Relaxed crystal structures

ScFeCo2 (R-3m), relaxed in revTPSS:
{"group": "R-3m", "cell": {"a": 4.857, "c": 23.021}, "sites": [["Sc", "3a", 0, 0, 0], ["Sc", "6c", 0, 0, 0.1414], ["Fe", "3b", 0, 0, 0.5], ["Fe", "6c", 0, 0, 0.3341], ["Co", "18h", 0.1645, 0.8355, 0.2497]]}
